Relaxed surfaces of MoNb15Co16Sn16 (I-43m)

Miller indices refer to the conventional cell with roughly a = 11.8 Å. A slab's termination, or an adsorbate's site, needn't be the most stable one. Unless it was free, the lattice is the bulk crystal's, which may come from another functional.

A (110) slab (32 Co, 2 Mo, 30 Nb and 32 Sn atoms), relaxed in r2SCAN with the first 48 atoms held:
96
Lattice="10.2624 0 0 -3.4208 9.6755 0 0 0 29.4887" pbc="T T F"
Nb 0.008 0.012 11.577
Co 2.564 0.007 11.578
Sn 5.131 0 11.58
Co -0.848 2.42 11.578
Sn 1.721 2.434 11.553
Nb 6.842 2.419 11.58
Sn -1.71 4.838 11.58
Nb 3.429 4.849 11.583
Co 5.985 4.845 11.581
Nb 0 7.257 11.58
Co 2.573 7.258 11.581
Sn 5.142 7.272 11.607
Nb 3.415 1.216 13.663
Co 5.982 1.207 13.679
Sn 8.555 1.207 13.678
Nb 0.008 3.625 13.663
Co 2.564 3.626 13.668
Sn 5.131 3.628 13.674
Co -0.857 6.042 13.679
Sn 1.71 6.047 13.674
Nb 6.85 6.039 13.683
Sn -1.713 8.468 13.678
Nb 3.41 8.471 13.683
Co 6.005 8.492 13.719
Mo 0 0 15.769
Co 2.51 0 15.769
Sn 5.098 0 15.769
Co -0.837 2.367 15.769
Sn 1.708 2.415 15.769
Nb 6.831 2.409 15.769
Sn -1.699 4.807 15.769
Nb 3.421 4.838 15.769
Co 5.993 4.836 15.769
Nb -0.006 7.243 15.769
Co 2.561 7.262 15.769
Sn 5.134 7.261 15.769
Co 6.005 8.492 17.819
Nb 3.415 1.216 17.876
Co 5.982 1.207 17.859
Sn 8.555 1.207 17.861
Nb 0.008 3.625 17.876
Co 2.564 3.626 17.871
Sn 5.131 3.628 17.864
Co -0.857 6.042 17.859
Sn 1.71 6.047 17.864
Nb 6.85 6.039 17.855
Sn -1.713 8.468 17.861
Nb 3.41 8.471 17.855
Sn 5.201 0.029 7.178
Sn 1.793 2.535 7.181
Sn -1.706 4.913 7.178
Sn 5.181 7.327 7.179
Nb 0.029 0.041 7.516
Nb 6.843 2.446 7.514
Co 9.397 2.412 7.547
Nb 0.025 7.267 7.514
Co -0.858 9.664 7.547
Co 5.905 4.809 7.561
Mo 3.448 4.877 7.595
Co 2.566 7.17 7.561
Nb 3.4 1.161 9.399
Co 5.998 1.217 9.449
Nb -0.039 3.593 9.399
Co 2.594 3.669 9.435
Nb 6.804 6.014 9.415
Co -0.852 6.061 9.449
Nb 3.402 8.42 9.415
Sn 8.523 1.173 9.534
Sn -1.735 8.427 9.534
Co 6 8.485 9.457
Sn 5.108 3.58 9.553
Sn 1.672 6.009 9.553
Sn 1.687 2.385 19.913
Sn 8.525 4.799 19.903
Sn 5.113 7.231 19.876
Sn 1.682 9.637 19.903
Co 2.577 0.022 19.988
Co -0.838 2.437 19.988
Nb 6.814 2.38 20.036
Nb 3.398 4.806 20.038
Co 6.002 4.864 19.982
Nb -0.027 7.218 20.036
Co 2.585 7.28 19.982
Nb 6.821 9.646 20.04
Nb 3.448 1.245 21.925
Co 5.976 1.193 21.887
Co 2.556 3.615 21.894
Nb 0.025 3.666 21.925
Co -0.867 6.032 21.887
Nb 6.863 6.087 21.915
Co 5.975 8.45 21.875
Nb 3.451 8.5 21.915
Sn 8.607 1.288 22.267
Sn 5.189 3.708 22.263
Sn 1.767 6.128 22.263
Sn -1.655 8.544 22.267

A (110) slab (32 Co, 2 Mo, 30 Nb and 32 Sn atoms), relaxed in r2SCAN with the first 48 atoms held:
96
Lattice="10.2624 0 0 -3.4208 9.6755 0 0 0 29.4823" pbc="T T F"
Nb 0 0 11.607
Sn 1.713 2.423 11.607
Nb 6.836 2.405 11.607
Co 9.403 2.425 11.607
Mo 3.421 4.838 11.607
Co 5.931 4.838 11.607
Sn 8.519 4.838 11.607
Nb -0.011 7.247 11.607
Co 2.584 7.205 11.607
Sn 5.128 7.253 11.607
Sn 1.721 9.644 11.607
Co -0.848 9.673 11.607
Nb 3.429 1.201 13.693
Co 5.985 1.204 13.696
Sn 8.552 1.209 13.701
Nb -0.011 3.633 13.693
Sn 5.128 3.63 13.698
Co 2.584 3.654 13.656
Co -0.86 6.044 13.696
Sn 1.713 6.045 13.698
Nb 6.836 6.054 13.713
Sn -1.71 8.466 13.701
Nb 3.429 8.463 13.713
Co 5.985 8.464 13.708
Nb 0.008 0.012 15.793
Co 2.564 0.007 15.794
Sn 5.131 0 15.796
Co -0.848 2.42 15.794
Sn 1.721 2.434 15.769
Nb 6.842 2.419 15.796
Sn -1.71 4.838 15.796
Nb 3.429 4.849 15.799
Co 5.985 4.845 15.798
Nb 0 7.257 15.796
Co 2.573 7.258 15.798
Sn 5.142 7.272 15.823
Nb 3.415 1.216 17.879
Co 5.982 1.207 17.896
Sn 8.555 1.207 17.895
Nb 0.008 3.625 17.879
Co 2.564 3.626 17.884
Sn 5.131 3.628 17.891
Co -0.857 6.042 17.896
Sn 1.71 6.047 17.891
Nb 6.85 6.039 17.9
Sn -1.713 8.468 17.895
Nb 3.41 8.471 17.9
Co 6.005 8.492 17.936
Sn 5.187 0.071 7.198
Sn 1.773 2.507 7.231
Sn -1.662 4.914 7.198
Sn 5.187 7.335 7.188
Nb 0.025 0.035 7.552
Nb 6.864 2.449 7.551
Co 9.395 2.404 7.591
Co 5.964 4.814 7.588
Nb 3.447 4.875 7.559
Co 2.55 7.228 7.588
Nb 0.021 7.288 7.551
Co -0.865 9.659 7.591
Nb 3.401 1.159 9.441
Nb -0.042 3.593 9.441
Nb 6.807 6.011 9.423
Nb 3.398 8.422 9.423
Co 5.997 1.219 9.487
Co 2.598 3.673 9.536
Co -0.849 6.06 9.487
Co 5.996 8.48 9.479
Sn 8.524 1.167 9.57
Sn 5.1 3.584 9.578
Sn 1.679 6.004 9.578
Sn -1.741 8.425 9.57
Sn 1.678 2.374 19.92
Sn 8.525 4.769 19.932
Sn 5.102 7.215 19.914
Sn 1.654 9.627 19.932
Co 2.528 0.014 20.017
Co -0.83 2.388 20.017
Co 5.998 4.848 20.02
Co 2.572 7.271 20.02
Mo 6.826 9.654 20.035
Nb 6.8 2.366 20.065
Nb 3.391 4.795 20.065
Nb -0.037 7.2 20.065
Co 5.995 8.479 21.831
Co 5.971 1.177 21.911
Co 2.541 3.594 21.911
Co -0.88 6.022 21.911
Nb 6.85 6.087 21.943
Nb 3.455 8.487 21.943
Nb 3.438 1.248 21.955
Nb 0.031 3.657 21.955
Sn 8.617 1.27 22.281
Sn 5.179 3.698 22.3
Sn 1.76 6.115 22.3
Sn -1.675 8.547 22.281

A (100) slab (32 Co, 2 Mo, 30 Nb and 32 Sn atoms), relaxed in r2SCAN with the first 40 atoms held:
96
Lattice="11.85 0 0 0 11.85 0 0 0 26.6326" pbc="T T F"
Sn 0 0 11.844
Nb 2.965 0.014 11.836
Sn 5.925 0 11.839
Nb 0.014 2.965 11.836
Sn 2.982 2.982 11.82
Nb 5.939 2.96 11.841
Sn 0 5.925 11.839
Nb 2.96 5.939 11.841
Sn 5.925 5.925 11.834
Nb 8.89 5.911 11.841
Nb 5.911 8.89 11.841
Sn 8.868 8.868 11.82
Nb 11.836 8.885 11.836
Nb 8.885 11.836 11.836
Sn 8.907 2.943 11.858
Sn 2.943 8.907 11.858
Co 4.441 1.486 13.315
Co 1.486 4.441 13.315
Co 7.411 4.439 13.318
Co 4.439 7.411 13.318
Co 10.364 7.409 13.315
Co 7.409 10.364 13.315
Co 10.401 1.449 13.352
Co 1.449 10.401 13.352
Mo 0 0 14.801
Sn 2.958 0 14.801
Nb 5.925 0 14.801
Sn 8.893 0 14.801
Sn 0 2.958 14.801
Nb 2.965 2.965 14.787
Sn 5.925 2.963 14.801
Nb 8.885 2.965 14.815
Nb 0 5.925 14.801
Sn 2.963 5.925 14.801
Nb 5.925 5.925 14.801
Sn 8.888 5.925 14.801
Sn 0 8.893 14.801
Nb 2.965 8.885 14.815
Sn 5.925 8.888 14.801
Nb 8.885 8.885 14.787
Co 4.622 7.228 7.612
Co 1.633 10.217 7.648
Co 1.289 4.262 7.677
Co 7.157 4.694 7.708
Co 7.588 10.561 7.677
Sn 3.188 0.071 8.722
Sn 9.226 0.331 8.702
Sn 11.519 2.624 8.702
Sn 5.704 2.91 8.729
Sn 8.94 6.146 8.729
Sn 11.779 8.662 8.722
Sn 2.912 5.883 8.755
Sn 5.967 8.939 8.755
Nb 6.151 0.031 8.962
Nb 2.74 2.95 8.955
Nb 8.607 3.243 9.048
Nb 11.819 5.699 8.962
Mo 5.88 5.97 9.006
Nb 2.988 8.862 8.962
Nb 8.9 9.11 8.955
Nb 0.294 11.556 9.048
Co 1.485 1.455 10.371
Co 7.416 1.514 10.375
Co 10.336 4.434 10.375
Co 4.403 4.454 10.369
Co 1.481 7.38 10.385
Co 7.396 7.447 10.369
Co 4.47 10.369 10.385
Co 10.395 10.365 10.371
Co 1.44 1.454 16.225
Co 10.396 10.41 16.225
Co 7.406 1.469 16.265
Co 4.444 4.446 16.276
Co 10.381 4.444 16.265
Co 1.491 7.415 16.279
Co 7.404 7.406 16.276
Co 4.435 10.359 16.279
Nb 3.34 6.298 17.555
Nb 5.552 8.51 17.555
Nb 3.074 0.116 17.661
Nb 9.016 0.144 17.657
Nb 5.805 2.822 17.664
Nb 11.706 2.834 17.657
Nb 9.028 6.045 17.664
Nb 11.734 8.776 17.661
Sn 8.736 3.114 17.913
Sn 2.778 3.159 17.895
Sn 6.109 5.742 17.905
Sn 0.223 5.757 17.928
Sn 2.789 9.061 17.927
Sn 8.691 9.072 17.895
Sn 6.093 11.627 17.928
Sn 0.143 11.707 17.891
Co 4.423 1.47 18.927
Co 10.38 7.427 18.927
Co 10.367 1.483 18.983
